Relaxed structures from a DFT study of Cu substituting for Ni at the coincidence interface of NiAl(110) with O-terminated α-quartz SiO2(0001)

They can include metastable forms and reference structures, such as a clean host or a free molecule. Learned potentials proposed many of the starting structures, and made any amorphous part.

A periodic cell (Al92CuNi91O96Si40), relaxed in r2SCAN with the first 54 atoms held:
320
Lattice="8.5906 0 0 0 20.2483 0 -0.2055 -1.1179 22.9978" pbc="T T T"
Al 0.323 1.729 0.011
Al 5.979 9.548 0.025
Al 0.394 13.598 -0.001
Ni 4.376 11.595 0.145
Ni 4.623 15.631 0.084
Ni 7.573 15.771 0.084
Al 6.074 5.73 0.183
Ni 1.766 19.882 0.2
Ni 4.412 19.917 0.238
Ni 7.407 20.069 0.189
Ni 7.306 3.6 0.286
Ni 2.131 4.267 0.263
Ni 1.568 7.398 0.301
Ni 7.726 11.599 0.334
Ni 4.506 3.777 0.377
Ni 7.671 7.635 0.387
Ni 3.167 9.546 0.438
Ni 1.755 11.624 0.533
O 2.204 10.683 20.132
Si 1.721 12.199 20.113
Si 6.151 -0.818 20.418
Si 1.805 7.101 20.401
Si 5.924 9.851 20.381
Si 6.051 14.707 20.443
Si 1.688 17.089 20.406
Si 5.831 4.633 20.533
Si 1.35 2.234 20.606
O 5.475 0.411 21.19
O 1.165 8.38 21.202
O 6.087 8.532 21.294
O 2.344 15.921 21.348
O 1.01 3.581 21.419
O 5.422 11.062 21.354
O 6.557 13.489 21.383
O 5.229 15.69 21.448
O 6.41 18.176 21.432
O 2.326 6.003 21.451
Al 2.36 9.73 21.535
O 0.728 17.831 21.503
O 6.87 3.853 21.569
O 1.46 12.817 21.64
O 1.416 0.973 21.668
O 4.889 5.296 21.715
Al -0.101 4.444 22.546
Al 3.287 5 22.596
Al 5.874 12.322 22.563
Al 5.809 16.915 22.613
Al 5.644 0.659 22.918
Al 0.334 8.46 22.94
Al 3.006 16.685 22.894
Al 0.069 16.781 22.876
Al 2.833 0.674 22.972
Al 2.891 12.56 22.989
Ni 1.487 14.754 22.977
Ni 4.697 13.732 1.826
Ni 4.661 17.789 1.836
Ni 7.374 17.812 1.772
Ni 7.425 13.737 1.919
Al 3.174 15.745 1.941
Ni 1.737 17.768 1.904
Ni 7.423 1.649 2.008
Al 0.363 3.653 2.035
Al 0.328 15.734 1.969
Al 6.058 15.759 1.976
Al 0.268 19.82 2.047
Ni 1.721 1.556 2.065
Ni 4.567 1.607 2.077
Ni 4.495 5.671 2.065
Ni 7.556 5.651 2.065
Al 6.008 7.648 2.083
Al 3.198 7.734 2.054
Ni 7.48 9.662 2.056
Al 6.046 11.709 2.067
Ni 1.757 13.705 2.097
Al 3.125 19.812 2.124
Al 6.003 19.862 2.062
Al 6.001 3.658 2.203
Ni 1.767 5.7 2.182
Ni 4.722 9.707 2.19
Al 3.268 11.686 2.249
Al 3.115 3.591 2.252
Al 0.371 7.697 2.265
Ni 1.689 9.72 2.31
Al 0.283 11.716 2.318
Al 0.27 17.766 3.919
Al 3.186 17.769 3.941
Al 6.031 13.745 4.047
Ni 1.752 15.745 3.956
Ni 4.621 15.768 3.98
Ni 7.455 15.75 4.001
Al 6.037 17.786 3.963
Al 0.28 1.589 4.093
Al 3.14 1.579 4.138
Al 6.035 1.591 4.112
Ni 7.494 3.615 4.113
Al 0.315 5.641 4.143
Al 6.035 5.633 4.106
Ni 4.608 7.649 4.078
Ni 7.441 7.645 4.104
Al 0.296 13.748 4.11
Al 3.219 13.742 4.079
Ni 1.687 19.806 4.077
Ni 4.6 19.802 4.065
Ni 7.457 19.806 4.067
Ni 1.68 3.611 4.18
Ni 4.592 3.609 4.17
Al 3.162 5.64 4.165
Ni 1.796 7.68 4.166
Al 0.285 9.697 4.215
Al 3.212 9.692 4.196
Al 6.068 9.684 4.161
Ni 1.773 11.712 4.238
Ni 4.664 11.708 4.215
Ni 7.421 11.742 4.219
Ni 1.723 17.791 5.886
Al 0.356 15.745 6.042
Al 3.14 15.754 6.035
Al 6.032 15.756 6.047
Ni 4.571 17.794 6.001
Ni 7.49 17.756 5.982
Ni 4.606 1.608 6.144
Ni 4.615 5.603 6.145
Ni 7.49 5.642 6.144
Al 6.037 7.646 6.129
Al 3.195 7.66 6.146
Ni 1.768 13.713 6.147
Al 0.294 19.806 6.113
Al 3.136 19.822 6.082
Al 6.033 19.807 6.081
Ni 1.68 1.582 6.182
Ni 7.481 1.578 6.18
Al 0.3 3.622 6.215
Al 3.122 3.609 6.167
Al 6.068 3.6 6.178
Ni 1.707 5.663 6.18
Al 0.305 7.676 6.158
Ni 1.743 9.709 6.215
Ni 4.634 9.678 6.213
Ni 7.463 9.69 6.182
Al 0.295 11.72 6.241
Al 3.207 11.712 6.216
Al 6.051 11.736 6.244
Ni 4.612 13.742 6.157
Ni 7.462 13.748 6.17
Ni 4.488 15.791 8.032
Ni 7.589 15.76 8.024
Al 0.356 17.772 7.956
Al 3.082 17.795 7.96
Al 6.034 17.759 7.963
Al 3.148 1.577 8.108
Ni 4.54 3.597 8.143
Al 3.161 5.637 8.127
Al 6.078 5.621 8.106
Ni 1.785 7.682 8.118
Ni 4.603 7.651 8.133
Ni 7.443 7.671 8.133
Ni 4.55 19.785 8.059
Ni 7.47 19.789 8.132
Al 6.042 1.526 8.158
Al 0.283 1.578 8.24
Al 0.284 5.676 8.24
Al 0.288 9.698 8.206
Al 3.188 9.677 8.186
Al 6.066 9.695 8.168
Al 0.363 13.727 8.153
Al 3.216 13.724 8.199
Al 5.964 13.828 8.24
Ni 1.721 19.835 8.227
Ni 1.724 3.624 8.303
Ni 7.545 3.607 8.273
Ni 1.796 11.726 8.257
Ni 4.629 11.702 8.265
Ni 1.781 15.705 8.288
Ni 7.399 11.768 8.353
Ni 6.079 15.834 9.848
Ni 4.556 17.752 9.764
Ni 7.472 17.825 9.794
Ni 7.499 13.805 9.947
Ni 4.559 1.573 9.999
Ni 1.821 5.648 10.025
Ni 4.653 5.686 9.962
Ni 4.665 9.657 10.021
Ni 1.68 17.807 9.956
Ni 1.83 1.583 10.06
Ni 7.382 1.644 10.148
Al 5.963 3.591 10.073
Ni 7.354 5.589 10.148
Cu 0.306 7.614 10.09
Ni 7.423 9.605 10.1
Ni 1.74 9.703 10.058
Ni 1.789 13.651 10.105
Al 6.037 7.667 10.204
Ni 5.926 19.725 10.171
Al 0.127 -0.394 10.341
Al 0.308 11.74 10.327
Al 0.242 15.86 10.318
Al 3.298 -0.508 10.437
Al 3.179 7.676 10.423
Al 3.251 11.621 10.353
Al 3.29 15.814 10.354
Al 3.248 3.652 10.499
Al 0.393 3.601 10.599
Al 6.038 11.736 10.568
O 4.57 12.352 11.627
O 7.636 11.299 11.704
O 3.158 14.544 11.654
Al 6.009 17.506 11.663
O 0.197 15.341 12.024
Al 5.542 0.891 12.087
Al 1.367 18.363 12.179
O 0.322 -0.427 12.313
O 3.641 4.138 12.266
O 0.651 4.203 12.303
Al 5.271 5.398 12.281
O 7.081 5.614 12.296
O 2.784 7.96 12.307
Al 0.973 8.056 12.262
O 2.917 19.206 12.537
O 7.119 1.448 12.631
Si 3.951 13.519 12.652
O 4.614 17.17 12.691
O 7.234 17.378 12.897
O 0.475 9.449 13.126
O 4.468 1.722 13.169
Si 8.357 5.2 13.176
O 4.994 6.839 13.179
Si 8.154 10.75 13.191
Si 8.213 16.182 13.24
Si 8.286 0.659 13.378
Si 4.028 18.433 13.437
Si 4.021 3.18 13.524
O 5.139 14.283 13.472
Si 3.842 7.833 13.558
O 0.642 6.622 13.695
O 2.967 12.727 13.707
O 0.995 17.237 13.681
O 5.244 19.516 13.729
O 0.409 11.986 13.825
O 0.802 1.696 13.928
O 5.307 4.188 13.946
O 4.435 9.275 13.997
O 6.817 10.424 14.013
O 7.57 15.185 14.352
O 7.804 4.607 14.597
O 7.657 -0.158 14.65
O 2.933 3.096 14.711
Si 1.769 12.193 14.69
O 2.994 7.2 14.784
Si 6.09 14.6 14.763
O 3.299 17.94 14.803
Si 5.72 9.667 14.9
Si 6.163 -0.58 15.094
Si 1.822 17.392 15.135
Si 1.734 2.103 15.178
Si 6.328 4.41 15.226
Si 1.464 6.949 15.173
O 2.037 10.78 15.46
O 6.243 13.199 15.547
O 6.306 8.322 15.597
O 1.728 15.918 15.697
O 2.223 0.704 15.819
O 1.524 13.308 15.834
O 5.445 15.701 15.768
O 0.943 8.319 15.851
O 6.138 18.268 15.857
O 5.47 0.571 15.978
O 5.851 5.715 16.031
O 5.287 10.725 16.029
O 6.235 3.095 16.126
O 1.406 5.658 16.118
O 1.151 18.491 16.089
O 0.976 2.982 16.309
Si 1.545 9.68 16.558
Si 6.063 7.175 16.706
Si 5.726 12.142 16.658
Si 1.575 14.659 16.695
Si 5.755 16.966 16.736
Si 1.71 -0.427 16.854
Si 5.679 1.827 16.96
Si 1.237 4.369 17.095
O 2.829 9.273 17.444
O 4.389 12.663 17.386
O 0.357 10.273 17.484
O 0.199 14.784 17.535
O 4.256 2.21 17.627
O 7.391 7.073 17.631
O 4.761 7.506 17.591
O 2.876 14.747 17.643
O 4.405 17.221 17.6
O 0.463 0.13 17.69
O 6.923 11.952 17.705
O 7.053 16.728 17.674
O 2.983 -0.805 17.755
O -0.118 4.64 17.946
O 2.575 4.224 18.026
O 6.756 1.437 18.075
Si 3.862 8.55 18.444
Si 3.841 13.739 18.447
Si 8.049 11.145 18.516
Si 8.142 15.896 18.524
Si 3.872 18.392 18.595
Si 3.602 3.174 18.745
Si 7.952 5.988 18.688
Si 8.04 0.763 18.762
O 0.804 16.752 19.088
O 4.817 9.605 19.201
O 0.371 12.285 19.235
O 5.109 14.419 19.159
O 5.21 19.067 19.155
O 0.652 6.563 19.433
O 0.182 1.962 19.545
O 4.847 3.885 19.507
O 3.047 7.688 19.552
O 7.33 10.213 19.626
O 2.93 13.098 19.588
O 6.74 5.651 19.697
O 7.591 -0.398 19.781
O 2.767 2.321 19.831
O 7.418 15.315 19.832
O 2.962 17.906 19.831

A periodic cell (Al92CuNi91O96Si40), relaxed in r2SCAN with the first 54 atoms held:
320
Lattice="8.5906 0 0 0 20.2483 0 -0.2055 -1.1179 22.9978" pbc="T T T"
Al 0.323 1.729 0.011
Al 5.979 9.548 0.025
Al 0.394 13.598 -0.001
Ni 4.376 11.595 0.145
Ni 4.623 15.631 0.084
Ni 7.573 15.771 0.084
Al 6.074 5.73 0.183
Ni 1.766 19.882 0.2
Ni 4.412 19.917 0.238
Ni 7.407 20.069 0.189
Ni 7.306 3.6 0.286
Ni 2.131 4.267 0.263
Ni 1.568 7.398 0.301
Ni 7.726 11.599 0.334
Ni 4.506 3.777 0.377
Ni 7.671 7.635 0.387
Ni 3.167 9.546 0.438
Ni 1.755 11.624 0.533
O 2.204 10.683 20.132
Si 1.721 12.199 20.113
Si 6.151 -0.818 20.418
Si 1.805 7.101 20.401
Si 5.924 9.851 20.381
Si 6.051 14.707 20.443
Si 1.688 17.089 20.406
Si 5.831 4.633 20.533
Si 1.35 2.234 20.606
O 5.475 0.411 21.19
O 1.165 8.38 21.202
O 6.087 8.532 21.294
O 2.344 15.921 21.348
O 1.01 3.581 21.419
O 5.422 11.062 21.354
O 6.557 13.489 21.383
O 5.229 15.69 21.448
O 6.41 18.176 21.432
O 2.326 6.003 21.451
Al 2.36 9.73 21.535
O 0.728 17.831 21.503
O 6.87 3.853 21.569
O 1.46 12.817 21.64
O 1.416 0.973 21.668
O 4.889 5.296 21.715
Al -0.101 4.444 22.546
Al 3.287 5 22.596
Al 5.874 12.322 22.563
Al 5.809 16.915 22.613
Al 5.644 0.659 22.918
Al 0.334 8.46 22.94
Al 3.006 16.685 22.894
Al 0.069 16.781 22.876
Al 2.833 0.674 22.972
Al 2.891 12.56 22.989
Ni 1.487 14.754 22.977
Ni 4.699 13.732 1.825
Ni 4.66 17.788 1.838
Ni 7.374 17.813 1.77
Ni 7.426 13.737 1.924
Al 3.174 15.743 1.943
Ni 1.737 17.767 1.903
Ni 7.422 1.647 2.008
Al 0.362 3.654 2.035
Al 0.327 15.735 1.969
Al 6.058 15.759 1.978
Al 0.269 19.821 2.045
Ni 1.72 1.557 2.065
Ni 4.567 1.607 2.075
Ni 4.495 5.672 2.065
Ni 7.555 5.654 2.067
Al 6.007 7.649 2.082
Al 3.199 7.735 2.053
Ni 7.481 9.661 2.051
Al 6.048 11.711 2.071
Ni 1.754 13.705 2.1
Al 3.124 19.812 2.123
Al 6.002 19.862 2.061
Al 6.002 3.66 2.203
Ni 1.768 5.702 2.182
Ni 4.722 9.71 2.188
Al 3.116 3.591 2.251
Al 0.372 7.699 2.265
Ni 1.69 9.722 2.309
Al 0.28 11.718 2.321
Al 3.269 11.689 2.251
Al 0.268 17.768 3.915
Al 3.186 17.769 3.941
Ni 1.747 15.745 3.958
Ni 4.625 15.768 3.984
Ni 7.455 15.753 4.005
Al 6.038 17.788 3.963
Al 0.28 1.592 4.093
Al 3.141 1.579 4.137
Al 6.035 1.594 4.11
Ni 7.493 3.619 4.115
Al 0.317 5.642 4.142
Al 6.033 5.634 4.107
Ni 7.441 7.648 4.104
Ni 4.607 7.65 4.076
Al 0.291 13.748 4.119
Al 3.22 13.744 4.074
Al 6.036 13.746 4.056
Ni 1.686 19.808 4.074
Ni 4.6 19.802 4.064
Ni 7.457 19.811 4.063
Ni 1.683 3.611 4.178
Ni 4.591 3.61 4.169
Al 3.164 5.641 4.166
Ni 1.801 7.681 4.165
Al 0.287 9.699 4.21
Al 3.214 9.694 4.196
Al 6.066 9.686 4.154
Ni 1.772 11.714 4.239
Ni 4.667 11.711 4.22
Ni 7.423 11.742 4.234
Ni 1.716 17.796 5.88
Al 0.355 15.746 6.049
Al 3.134 15.758 6.031
Ni 4.574 17.795 6
Ni 7.491 17.763 5.977
Ni 4.606 1.608 6.141
Ni 7.49 5.644 6.142
Al 6.028 7.642 6.125
Ni 1.774 13.71 6.14
Ni 4.606 13.748 6.144
Al 6.037 15.757 6.058
Al 0.293 19.81 6.11
Al 3.137 19.823 6.078
Al 6.033 19.809 6.08
Ni 1.681 1.584 6.183
Ni 7.479 1.581 6.179
Al 0.301 3.623 6.213
Al 3.123 3.61 6.167
Al 6.068 3.601 6.178
Ni 4.61 5.604 6.156
Ni 1.713 5.661 6.18
Al 0.313 7.674 6.151
Al 3.198 7.661 6.151
Ni 1.745 9.711 6.211
Ni 4.64 9.681 6.212
Ni 7.457 9.673 6.16
Al 3.209 11.712 6.217
Ni 7.465 13.744 6.212
Al 0.29 11.717 6.254
Al 6.054 11.739 6.259
Al 3.08 17.798 7.95
Ni 4.468 15.793 8.027
Ni 7.61 15.752 8.046
Al 0.359 17.776 7.958
Al 6.034 17.758 7.962
Al 3.152 1.58 8.106
Ni 4.542 3.599 8.143
Al 3.157 5.635 8.141
Al 6.084 5.62 8.109
Ni 4.606 7.648 8.149
Ni 1.784 7.68 8.126
Ni 7.443 7.667 8.11
Ni 4.55 19.787 8.056
Ni 7.47 19.796 8.129
Al 6.04 1.528 8.156
Al 0.283 1.581 8.238
Al 0.282 5.683 8.23
Al 0.284 9.698 8.182
Al 3.191 9.674 8.182
Al 6.072 9.696 8.163
Al 0.387 13.721 8.16
Al 3.212 13.721 8.198
Al 5.943 13.846 8.244
Ni 1.723 19.84 8.219
Ni 1.723 3.622 8.297
Ni 7.545 3.607 8.268
Ni 1.806 11.717 8.258
Ni 4.626 11.703 8.271
Ni 1.781 15.704 8.304
Ni 7.364 11.802 8.422
Ni 6.06 15.866 9.826
Ni 4.546 17.767 9.762
Ni 7.471 17.851 9.792
Ni 4.561 1.587 9.999
Ni 1.779 5.636 10.026
Ni 4.662 5.691 9.963
Ni 4.668 9.608 10.015
Ni 1.713 9.674 10.04
Cu 7.494 13.835 10.041
Ni 1.701 17.838 9.955
Ni 1.832 1.588 10.057
Ni 7.378 1.646 10.145
Al 5.967 3.599 10.075
Ni 7.392 5.583 10.146
Ni 0.322 7.612 10.058
Ni 7.464 9.568 10.062
Ni 1.793 13.639 10.12
Al 6.084 7.648 10.216
Ni 5.923 19.736 10.171
Al 0.135 -0.379 10.344
Al 0.335 11.685 10.337
Al 3.305 15.809 10.349
Al 0.276 15.928 10.317
Al 3.302 -0.488 10.437
Al 3.132 7.654 10.424
Al 3.249 11.587 10.354
Al 3.246 3.663 10.499
Al 0.392 3.584 10.613
Al 6.022 11.59 10.622
O 4.576 12.327 11.63
O 3.167 14.526 11.643
O 7.629 11.39 11.736
Al 6.01 17.514 11.659
O 0.195 15.353 12.006
Al 5.543 0.897 12.089
Al 0.933 8.073 12.199
Al 1.373 18.375 12.181
O 0.319 -0.424 12.315
O 3.636 4.141 12.268
O 0.648 4.197 12.31
Al 5.266 5.395 12.286
O 7.073 5.602 12.299
O 2.758 7.965 12.297
O 7.118 1.451 12.64
Si 3.956 13.501 12.646
O 2.917 19.215 12.554
O 4.614 17.175 12.685
O 7.232 17.38 12.897
O 0.454 9.464 13.094
O 4.464 1.726 13.168
Si 8.354 5.2 13.179
O 4.98 6.851 13.157
Si 8.144 10.77 13.198
Si 8.214 16.185 13.233
Si 8.285 0.661 13.383
Si 4.03 18.433 13.442
Si 4.016 3.183 13.526
Si 3.822 7.837 13.543
O 5.142 14.273 13.465
O 0.625 6.621 13.694
O 2.968 12.718 13.705
O 0.998 17.235 13.677
O 5.247 19.516 13.732
O 0.803 1.695 13.931
O 5.299 4.193 13.949
O 0.406 11.986 13.859
O 4.42 9.276 13.992
O 6.801 10.426 14.004
O 7.572 15.177 14.336
O 7.801 4.6 14.598
O 7.658 -0.157 14.656
O 2.931 3.097 14.715
Si 1.778 12.188 14.701
O 2.986 7.195 14.772
Si 6.093 14.595 14.755
O 3.304 17.929 14.806
Si 5.706 9.667 14.894
Si 6.164 -0.58 15.097
Si 1.823 17.39 15.133
Si 1.733 2.104 15.182
Si 6.326 4.41 15.227
Si 1.454 6.949 15.158
O 2.05 10.775 15.466
O 6.246 13.197 15.545
O 6.296 8.325 15.594
O 1.724 15.917 15.698
O 2.224 0.706 15.823
O 0.94 8.321 15.841
O 1.545 13.306 15.844
O 5.45 15.7 15.758
O 6.141 18.267 15.859
O 5.469 0.569 15.982
O 5.851 5.716 16.03
O 5.278 10.727 16.024
O 6.229 3.096 16.127
O 1.401 5.662 16.114
O 1.151 18.493 16.082
O 0.974 2.984 16.312
Si 1.545 9.674 16.558
Si 6.061 7.177 16.705
Si 5.725 12.14 16.655
Si 1.581 14.66 16.701
Si 5.758 16.961 16.733
Si 1.711 -0.428 16.854
Si 5.677 1.827 16.962
Si 1.236 4.375 17.093
O 2.825 9.263 17.447
O 4.39 12.668 17.384
O 0.358 10.271 17.482
O 0.204 14.779 17.539
O 4.255 2.209 17.63
O 7.39 7.077 17.63
O 4.761 7.503 17.594
O 2.881 14.756 17.648
O 4.41 17.216 17.6
O 0.465 0.126 17.692
O 6.922 11.947 17.702
O 7.056 16.721 17.669
O 2.984 -0.811 17.751
O -0.119 4.644 17.946
O 2.575 4.227 18.024
O 6.757 1.437 18.074
Si 3.863 8.547 18.447
Si 3.842 13.74 18.447
Si 8.05 11.143 18.515
Si 8.144 15.892 18.524
Si 3.874 18.388 18.593
Si 3.6 3.176 18.744
Si 7.951 5.992 18.686
Si 8.041 0.762 18.762
O 0.804 16.752 19.088
O 4.816 9.605 19.201
O 0.371 12.283 19.235
O 5.111 14.418 19.159
O 5.21 19.065 19.155
O 0.651 6.567 19.432
O 0.182 1.961 19.545
O 4.846 3.886 19.507
O 3.051 7.687 19.558
O 7.331 10.213 19.626
O 2.929 13.098 19.586
O 6.741 5.652 19.697
O 7.591 -0.398 19.782
O 2.767 2.323 19.831
O 7.418 15.315 19.833
O 2.963 17.903 19.83

A periodic cell (Al92CuNi91O96Si40), relaxed in r2SCAN with the first 54 atoms held:
320
Lattice="8.5906 0 0 0 20.2483 0 -0.2055 -1.1179 22.9978" pbc="T T T"
Al 0.323 1.729 0.011
Al 5.979 9.548 0.025
Al 0.394 13.598 -0.001
Ni 4.376 11.595 0.145
Ni 4.623 15.631 0.084
Ni 7.573 15.771 0.084
Al 6.074 5.73 0.183
Ni 1.766 19.882 0.2
Ni 4.412 19.917 0.238
Ni 7.407 20.069 0.189
Ni 7.306 3.6 0.286
Ni 2.131 4.267 0.263
Ni 1.568 7.398 0.301
Ni 7.726 11.599 0.334
Ni 4.506 3.777 0.377
Ni 7.671 7.635 0.387
Ni 3.167 9.546 0.438
Ni 1.755 11.624 0.533
O 2.204 10.683 20.132
Si 1.721 12.199 20.113
Si 6.151 -0.818 20.418
Si 1.805 7.101 20.401
Si 5.924 9.851 20.381
Si 6.051 14.707 20.443
Si 1.688 17.089 20.406
Si 5.831 4.633 20.533
Si 1.35 2.234 20.606
O 5.475 0.411 21.19
O 1.165 8.38 21.202
O 6.087 8.532 21.294
O 2.344 15.921 21.348
O 1.01 3.581 21.419
O 5.422 11.062 21.354
O 6.557 13.489 21.383
O 5.229 15.69 21.448
O 6.41 18.176 21.432
O 2.326 6.003 21.451
Al 2.36 9.73 21.535
O 0.728 17.831 21.503
O 6.87 3.853 21.569
O 1.46 12.817 21.64
O 1.416 0.973 21.668
O 4.889 5.296 21.715
Al -0.101 4.444 22.546
Al 3.287 5 22.596
Al 5.874 12.322 22.563
Al 5.809 16.915 22.613
Al 5.644 0.659 22.918
Al 0.334 8.46 22.94
Al 3.006 16.685 22.894
Al 0.069 16.781 22.876
Al 2.833 0.674 22.972
Al 2.891 12.56 22.989
Ni 1.487 14.754 22.977
Ni 4.699 13.731 1.824
Ni 4.661 17.788 1.837
Ni 7.374 17.812 1.77
Ni 7.426 13.736 1.919
Al 3.174 15.743 1.941
Ni 1.737 17.768 1.904
Ni 7.423 1.648 2.009
Al 0.362 3.652 2.036
Al 0.328 15.734 1.969
Al 6.059 15.759 1.977
Al 0.268 19.82 2.047
Ni 1.72 1.556 2.066
Ni 4.568 1.607 2.077
Ni 4.496 5.671 2.065
Ni 7.558 5.65 2.062
Al 6.009 7.648 2.083
Al 3.199 7.734 2.053
Ni 7.481 9.662 2.058
Al 6.048 11.709 2.069
Ni 1.758 13.704 2.098
Al 3.125 19.812 2.124
Al 6.003 19.861 2.062
Al 6.002 3.658 2.204
Ni 1.768 5.7 2.181
Ni 4.723 9.707 2.192
Al 3.27 11.686 2.25
Al 3.116 3.59 2.251
Al 0.372 7.698 2.265
Ni 1.69 9.72 2.312
Al 0.283 11.715 2.32
Al 0.27 17.765 3.919
Al 3.187 17.769 3.941
Al 6.032 13.743 4.046
Ni 1.754 15.745 3.955
Ni 7.456 15.746 4.004
Ni 4.621 15.767 3.979
Al 6.038 17.785 3.963
Al 0.279 1.589 4.095
Al 3.141 1.576 4.138
Al 6.036 1.591 4.113
Ni 7.493 3.62 4.12
Al 0.317 5.64 4.139
Al 6.034 5.632 4.104
Ni 4.609 7.648 4.077
Ni 7.443 7.645 4.104
Al 0.299 13.746 4.11
Al 3.22 13.741 4.08
Ni 1.686 19.805 4.077
Ni 4.601 19.801 4.066
Ni 7.458 19.805 4.067
Ni 1.683 3.608 4.179
Ni 4.591 3.606 4.17
Al 3.164 5.638 4.165
Ni 1.799 7.678 4.165
Al 0.287 9.696 4.22
Al 3.213 9.691 4.195
Al 6.07 9.684 4.165
Ni 1.777 11.712 4.241
Ni 4.665 11.708 4.219
Ni 7.425 11.739 4.226
Ni 1.723 17.788 5.886
Al 0.359 15.743 6.043
Al 3.141 15.751 6.034
Al 6.033 15.755 6.047
Ni 4.572 17.793 6.001
Ni 7.491 17.753 5.982
Ni 4.606 1.604 6.146
Ni 7.49 5.634 6.136
Al 6.031 7.641 6.123
Al 3.2 7.655 6.148
Al 0.293 19.803 6.114
Al 3.137 19.819 6.082
Al 6.034 19.805 6.082
Ni 1.68 1.577 6.183
Ni 7.481 1.575 6.185
Al 0.302 3.617 6.216
Al 3.122 3.605 6.168
Al 6.068 3.594 6.18
Ni 4.613 5.597 6.151
Ni 1.71 5.656 6.175
Al 0.312 7.672 6.154
Ni 1.757 9.707 6.216
Ni 4.628 9.678 6.212
Ni 7.466 9.69 6.193
Al 0.3 11.715 6.248
Al 3.21 11.711 6.225
Al 6.054 11.734 6.248
Ni 1.769 13.708 6.151
Ni 4.615 13.74 6.155
Ni 7.467 13.749 6.165
Ni 4.491 15.788 8.03
Ni 7.591 15.756 8.025
Al 0.357 17.769 7.957
Al 3.083 17.793 7.959
Al 6.035 17.757 7.963
Al 3.148 1.574 8.11
Ni 4.539 3.591 8.143
Al 3.155 5.631 8.133
Al 6.081 5.611 8.109
Ni 4.607 7.648 8.144
Ni 1.8 7.679 8.12
Ni 7.433 7.651 8.101
Ni 4.55 19.782 8.059
Ni 7.47 19.786 8.134
Al 6.042 1.521 8.162
Al 0.284 1.573 8.243
Al 0.283 5.682 8.233
Al 0.297 9.676 8.203
Al 3.197 9.675 8.205
Al 6.065 9.682 8.161
Al 0.369 13.723 8.156
Al 3.221 13.719 8.199
Al 5.966 13.824 8.234
Ni 1.722 19.832 8.227
Ni 1.721 3.619 8.302
Ni 7.548 3.6 8.272
Ni 1.795 11.718 8.271
Ni 4.641 11.695 8.276
Ni 1.784 15.704 8.287
Ni 7.406 11.753 8.364
Ni 6.077 15.836 9.848
Ni 4.555 17.754 9.763
Ni 7.472 17.824 9.795
Ni 7.494 13.816 9.938
Ni 4.558 1.573 10.002
Ni 1.787 5.644 10.026
Ni 4.646 5.673 9.959
Ni 0.334 7.623 10.044
Ni 4.705 9.651 10.031
Ni 1.682 17.807 9.956
Ni 1.831 1.58 10.062
Al 5.965 3.59 10.075
Ni 7.385 5.581 10.146
Ni 1.714 9.715 10.059
Ni 1.803 13.667 10.109
Ni 7.382 1.639 10.154
Al 6.041 7.618 10.205
Cu 7.457 9.552 10.193
Ni 5.925 19.724 10.172
Al 0.13 -0.396 10.342
Al 0.318 11.782 10.344
Al 0.244 15.861 10.32
Al 3.299 -0.508 10.441
Al 3.137 7.678 10.415
Al 3.259 11.618 10.353
Al 3.294 15.818 10.354
Al 3.242 3.652 10.5
Al 0.393 3.587 10.61
Al 6.042 11.771 10.584
O 4.566 12.359 11.633
O 7.635 11.374 11.726
O 3.157 14.552 11.658
Al 6.007 17.506 11.664
O 0.198 15.343 12.027
Al 5.538 0.883 12.094
Al 0.934 8.062 12.199
Al 1.368 18.361 12.18
O 0.323 -0.43 12.314
O 3.637 4.137 12.267
O 0.647 4.196 12.309
Al 5.262 5.393 12.284
O 7.069 5.595 12.296
O 2.762 7.97 12.291
O 2.918 19.206 12.536
O 7.119 1.442 12.626
Si 3.946 13.525 12.658
O 4.615 17.171 12.695
O 7.235 17.379 12.896
O 0.463 9.462 13.089
O 4.468 1.724 13.172
Si 8.352 5.198 13.177
O 4.979 6.847 13.156
Si 8.149 10.767 13.193
Si 8.213 16.184 13.242
Si 8.285 0.657 13.377
Si 4.029 18.434 13.438
Si 4.017 3.181 13.528
Si 3.824 7.839 13.539
O 5.136 14.287 13.476
O 0.624 6.62 13.691
O 2.964 12.731 13.712
O 0.996 17.238 13.683
O 5.244 19.52 13.727
O 0.8 1.695 13.928
O 0.407 11.986 13.852
O 5.297 4.193 13.951
O 4.425 9.276 13.988
O 6.809 10.422 14.004
O 7.568 15.188 14.354
O 7.8 4.6 14.598
O 7.655 -0.157 14.651
O 2.928 3.095 14.713
Si 1.773 12.193 14.702
O 2.984 7.199 14.767
Si 6.09 14.601 14.766
O 3.298 17.945 14.805
Si 5.71 9.667 14.891
Si 6.162 -0.579 15.094
Si 1.823 17.393 15.137
Si 1.729 2.103 15.179
Si 6.325 4.41 15.228
Si 1.453 6.95 15.156
O 2.047 10.778 15.466
O 6.245 13.198 15.547
O 6.297 8.324 15.593
O 1.734 15.917 15.697
O 2.219 0.704 15.82
O 0.939 8.322 15.84
O 1.533 13.307 15.848
O 5.444 15.699 15.773
O 6.136 18.266 15.853
O 5.469 0.569 15.981
O 5.851 5.716 16.031
O 5.28 10.727 16.02
O 6.23 3.095 16.127
O 1.403 5.663 16.111
O 1.149 18.489 16.092
O 0.972 2.984 16.309
Si 1.544 9.675 16.557
Si 6.061 7.178 16.705
Si 5.724 12.14 16.655
Si 1.578 14.663 16.701
Si 5.754 16.967 16.737
Si 1.707 -0.426 16.856
Si 5.676 1.827 16.962
Si 1.236 4.376 17.09
O 2.824 9.265 17.446
O 4.389 12.666 17.384
O 0.357 10.271 17.482
O 0.199 14.789 17.535
O 4.253 2.21 17.628
O 7.389 7.078 17.631
O 4.76 7.504 17.593
O 4.403 17.224 17.599
O 0.459 0.131 17.689
O 6.92 11.946 17.703
O 2.876 14.753 17.651
O 7.051 16.732 17.676
O 2.979 -0.802 17.758
O -0.119 4.645 17.943
O 2.574 4.227 18.022
O 6.752 1.438 18.077
Si 3.862 8.547 18.446
Si 3.842 13.739 18.448
Si 8.05 11.143 18.515
Si 8.141 15.899 18.525
Si 3.87 18.394 18.596
Si 3.599 3.178 18.743
Si 7.951 5.992 18.686
Si 8.038 0.764 18.763
O 0.804 16.755 19.088
O 4.817 9.605 19.201
O 0.372 12.284 19.234
O 5.111 14.418 19.159
O 5.209 19.068 19.156
O 0.651 6.566 19.432
O 0.181 1.962 19.546
O 4.845 3.887 19.506
O 3.05 7.687 19.557
O 7.331 10.213 19.627
O 2.931 13.096 19.588
O 6.741 5.651 19.696
O 7.591 -0.398 19.782
O 2.766 2.324 19.83
O 7.418 15.316 19.833
O 2.962 17.906 19.832
